Relaxed structures: Pm-3m LaAlO3(110) on F-43m ZnTe(110)

4 cells of LaAlO3(110) on 3 of ZnTe(110), with [001] along [1-1-2]; the film is strained by −1.3% and −1.3% in the plane and +0.8% along its normal. The learned potential PET-MAD placed the film on the substrate, for up to three pairs of terminations. DFT then relaxed up to 6 Å on each side of the interface, with the rest of the substrate held and the rest of the film rigid, and the same atoms of each slab alone.

The interface (28 Al, 28 La, 84 O, 27 Te and 27 Zn atoms), relaxed in r2SCAN+rVV10:
194
Lattice="4.303 6.0853 0 -8.606 6.0853 0 0 0 51.2" pbc="T T F"
Te -2.155 4.4 6.79
Te 2.148 4.4 6.79
Te -2.155 10.485 6.79
Zn -4.308 5.62 7.518
Zn -0.005 5.62 7.518
Zn -4.308 11.705 7.518
Zn -2.153 3.059 9.051
Zn 2.15 3.059 9.051
Zn -2.153 9.144 9.051
Te -0.003 1.528 9.156
Te -4.306 7.613 9.156
Te -0.003 7.614 9.156
Te -2.151 4.547 11.259
Te 2.152 4.547 11.259
Zn -4.302 6.075 11.303
Zn 0.001 6.075 11.303
Te -2.151 10.633 11.259
Zn -4.302 12.16 11.303
Te 0 1.521 13.425
Zn -2.151 3.043 13.425
Zn 2.151 3.043 13.425
Te -4.303 7.607 13.425
Te 0 7.607 13.425
Zn -2.151 9.128 13.425
Zn 0 0 15.577
Te -6.454 4.564 15.577
Te -2.151 4.564 15.577
Te 2.151 4.564 15.577
Zn -4.303 6.085 15.577
Zn 0 6.085 15.577
Te 0 1.521 17.728
Zn -2.151 3.043 17.728
Zn 2.151 3.043 17.728
Te -4.303 7.607 17.728
Te 0 7.607 17.728
Zn -2.151 9.128 17.728
Te -2.15 4.59 19.84
Te 2.135 4.582 19.799
Zn -4.289 12.117 19.842
Te -6.432 4.549 19.933
Zn -4.288 6.111 19.914
Zn -0.02 6.138 19.905
Zn -6.37 8.968 21.779
Te 0.017 1.513 21.927
Zn -2.11 2.969 21.878
Te -4.208 7.527 22.147
Te -0.08 7.736 22.053
Zn -2.288 9.336 22.259
Zn 0.087 5.619 23.5
Te 2.264 4.406 23.812
Te -1.985 4.262 24.148
Zn 4 6.248 24.141
Zn -4.083 5.899 24.293
Te -6.618 4.897 24.386
O -3.331 6.301 26.051
O 3.408 6.37 26.055
O 1.26 2.99 26.349
O -0.753 9.102 26.293
O 0.943 5.624 27.038
La -5.438 10.148 27.05
La -1.176 7.077 27.145
O -3.363 8.67 27.165
O -1.233 2.594 27.335
Al 0.082 3.941 27.345
La -3.294 4.051 27.27
Al 2.208 7.016 27.303
La -7.578 7.053 27.281
Al -2.074 10.018 27.28
O -5.481 5.598 27.385
Al -4.268 7.042 27.381
O -1.124 4.895 28.453
O 0.938 7.808 28.458
O -5.462 7.947 28.459
O -3.35 10.855 28.484
O 3.105 6.275 28.667
O -3.269 6.399 28.711
O 0.959 3.407 28.828
O -1.233 9.366 28.773
O -3.245 4.018 29.883
O -7.568 7.068 29.887
Al -0.052 8.581 29.949
Al -4.351 11.616 29.933
La -1.118 2.512 29.986
La -5.432 5.538 29.989
Al -2.175 5.563 29.95
La 1.026 5.57 29.975
O -1.091 7.055 30.024
Al -6.491 8.616 29.961
La -3.284 8.629 29.96
O -5.397 10.101 30.044
O -1.085 4.739 31.245
O -5.397 7.78 31.248
O -3.241 6.262 31.345
O 3.223 6.316 31.322
O 1.078 7.838 31.261
O -3.219 10.879 31.259
O 1.073 3.211 31.385
O -1.063 9.35 31.359
O -1.115 2.508 32.653
La -3.266 4.03 32.653
Al -0.04 4.03 32.653
O -5.418 5.551 32.653
O 1.037 5.551 32.653
La -7.569 7.073 32.653
Al -4.343 7.073 32.653
La -1.115 7.073 32.653
Al 2.111 7.073 32.653
O -3.266 8.594 32.653
La -5.418 10.116 32.653
Al -2.192 10.116 32.653
O 1.035 3.27 33.997
O -1.115 4.791 33.999
O -3.268 6.313 33.997
O 3.187 6.313 33.997
O -5.418 7.834 33.999
O 1.037 7.834 33.999
O -1.116 9.355 33.997
O -3.266 10.876 33.999
La -1.115 2.509 35.343
O -3.266 4.03 35.343
La -5.418 5.552 35.343
Al -2.192 5.552 35.342
La 1.037 5.552 35.343
O -7.569 7.072 35.343
O -1.115 7.072 35.343
Al -6.495 8.594 35.342
La -3.266 8.595 35.343
Al -0.04 8.594 35.342
O -5.418 10.115 35.343
Al -4.343 11.637 35.342
O 1.037 3.27 36.688
O -1.116 4.791 36.687
O -3.266 6.312 36.688
O 3.188 6.312 36.688
O -5.419 7.834 36.687
O 1.035 7.834 36.687
O -1.115 9.355 36.688
O -3.268 10.877 36.687
O -1.115 2.508 38.032
La -3.266 4.03 38.032
Al -0.04 4.03 38.032
O -5.418 5.551 38.032
O 1.037 5.551 38.032
La -7.569 7.073 38.032
Al -4.343 7.073 38.032
La -1.115 7.073 38.032
Al 2.111 7.073 38.032
O -3.266 8.594 38.032
La -5.418 10.116 38.032
Al -2.192 10.116 38.032
O 1.075 3.241 39.319
O -3.228 6.284 39.319
O 3.226 6.284 39.319
O -1.077 9.327 39.319
O -1.085 4.771 39.411
O -5.388 7.813 39.411
O 1.066 7.813 39.411
O -3.237 10.856 39.411
La -1.129 2.523 40.696
O -3.251 4.018 40.719
Al -2.185 5.547 40.724
La -5.432 5.566 40.696
La 1.022 5.566 40.696
O -7.554 7.061 40.719
O -1.099 7.061 40.719
Al -6.488 8.59 40.724
La -3.281 8.609 40.696
Al -0.034 8.59 40.724
O -5.402 10.104 40.719
Al -4.337 11.633 40.724
O 0.963 3.322 41.913
O -3.34 6.364 41.913
O 3.114 6.364 41.913
O -1.189 9.407 41.913
O -1.143 4.81 42.18
O -5.446 7.853 42.18
O 1.008 7.853 42.18
O -3.295 10.896 42.18
Al 0.087 3.942 43.362
Al -4.216 6.985 43.362
Al 2.238 6.985 43.362
Al -2.065 10.027 43.362
La -3.306 4.061 43.461
La -7.609 7.104 43.461
La -1.155 7.104 43.461
La -5.458 10.146 43.461
O -1.242 2.6 43.565
O -5.545 5.643 43.565
O 0.909 5.643 43.565
O -3.393 8.685 43.565
O 1.302 3.08 44.445
O -3.001 6.122 44.445
O 3.453 6.122 44.445
O -0.85 9.165 44.445

The strained slab of Pm-3m LaAlO3(110) alone (28 Al, 28 La and 84 O atoms), relaxed in r2SCAN+rVV10:
140
Lattice="4.303 6.0853 0 -8.606 6.0853 0 0 0 32" pbc="T T F"
O 1.296 3.083 6.891
O -3.007 6.126 6.891
O 3.448 6.127 6.891
O -0.855 9.169 6.891
O -1.236 2.593 7.78
La -3.294 4.048 7.844
O -5.539 5.635 7.781
O 0.915 5.636 7.779
La -7.597 7.091 7.845
La -1.143 7.091 7.845
O -3.389 8.679 7.777
La -5.446 10.133 7.844
Al 0.093 3.935 7.973
Al -4.21 6.978 7.973
Al 2.244 6.978 7.973
Al -2.059 10.02 7.973
O -1.144 4.81 9.134
O -5.447 7.852 9.135
O 1.007 7.852 9.134
O -3.296 10.895 9.134
O 0.96 3.322 9.425
O -3.342 6.367 9.425
O 3.111 6.365 9.425
O -1.193 9.406 9.425
La -1.126 2.515 10.634
O -3.245 4.014 10.605
Al -2.182 5.544 10.606
La -5.428 5.558 10.633
La 1.026 5.557 10.634
O -7.547 7.056 10.606
O -1.092 7.055 10.608
Al -6.485 8.587 10.606
La -3.277 8.6 10.635
Al -0.031 8.587 10.606
O -5.396 10.099 10.607
Al -4.334 11.629 10.606
O -1.076 4.761 11.916
O -5.379 7.804 11.916
O 1.076 7.805 11.916
O -3.227 10.847 11.915
O 1.083 3.234 12.019
O -3.219 6.277 12.019
O 3.235 6.277 12.019
O -1.068 9.32 12.019
O -1.11 2.503 13.31
La -3.261 4.025 13.311
Al -0.035 4.025 13.31
O -5.413 5.546 13.31
O 1.042 5.546 13.31
La -7.564 7.068 13.311
Al -4.338 7.068 13.31
La -1.11 7.068 13.311
Al 2.116 7.068 13.31
O -3.261 8.589 13.31
La -5.413 10.111 13.311
Al -2.187 10.111 13.31
O 1.04 3.265 14.655
O -1.11 4.786 14.656
O -3.263 6.308 14.655
O 3.192 6.308 14.655
O -5.413 7.829 14.656
O 1.041 7.829 14.656
O -1.111 9.35 14.655
O -3.261 10.871 14.656
La -1.11 2.504 16
O -3.261 4.025 16
La -5.413 5.547 16
Al -2.187 5.547 16
La 1.042 5.547 16
O -7.564 7.067 16
O -1.11 7.067 16
Al -6.49 8.589 16
La -3.261 8.589 16
Al -0.035 8.589 16
O -5.413 10.11 16
Al -4.338 11.632 16
O 1.042 3.265 17.346
O -1.111 4.786 17.344
O -3.261 6.307 17.346
O 3.193 6.307 17.346
O -5.414 7.829 17.344
O 1.04 7.829 17.344
O -1.11 9.35 17.346
O -3.263 10.872 17.344
O -1.11 2.503 18.689
La -3.261 4.025 18.69
Al -0.035 4.025 18.689
O -5.413 5.546 18.689
O 1.042 5.546 18.689
La -7.564 7.068 18.69
Al -4.338 7.068 18.689
La -1.11 7.068 18.69
Al 2.116 7.068 18.689
O -3.261 8.589 18.689
La -5.413 10.111 18.69
Al -2.187 10.111 18.689
O 1.08 3.236 19.976
O -3.223 6.279 19.976
O 3.231 6.279 19.976
O -1.072 9.322 19.976
O -1.08 4.766 20.068
O -5.383 7.808 20.068
O 1.071 7.808 20.068
O -3.232 10.851 20.068
La -1.124 2.518 21.353
O -3.246 4.013 21.377
Al -2.181 5.542 21.381
La -5.427 5.561 21.353
La 1.027 5.561 21.353
O -7.549 7.056 21.377
O -1.094 7.056 21.377
Al -6.484 8.585 21.381
La -3.276 8.604 21.353
Al -0.029 8.585 21.381
O -5.397 10.099 21.377
Al -4.332 11.628 21.381
O 0.968 3.317 22.57
O -3.335 6.359 22.57
O 3.119 6.359 22.57
O -1.184 9.402 22.57
O -1.138 4.805 22.838
O -5.441 7.848 22.838
O 1.013 7.848 22.838
O -3.29 10.891 22.838
Al 0.092 3.937 24.019
Al -4.211 6.98 24.019
Al 2.243 6.98 24.019
Al -2.06 10.022 24.019
La -3.301 4.056 24.118
La -7.604 7.099 24.118
La -1.15 7.099 24.118
La -5.453 10.141 24.118
O -1.237 2.595 24.222
O -5.54 5.637 24.222
O 0.914 5.637 24.222
O -3.389 8.68 24.222
O 1.307 3.075 25.103
O -2.996 6.117 25.103
O 3.458 6.117 25.103
O -0.845 9.16 25.103
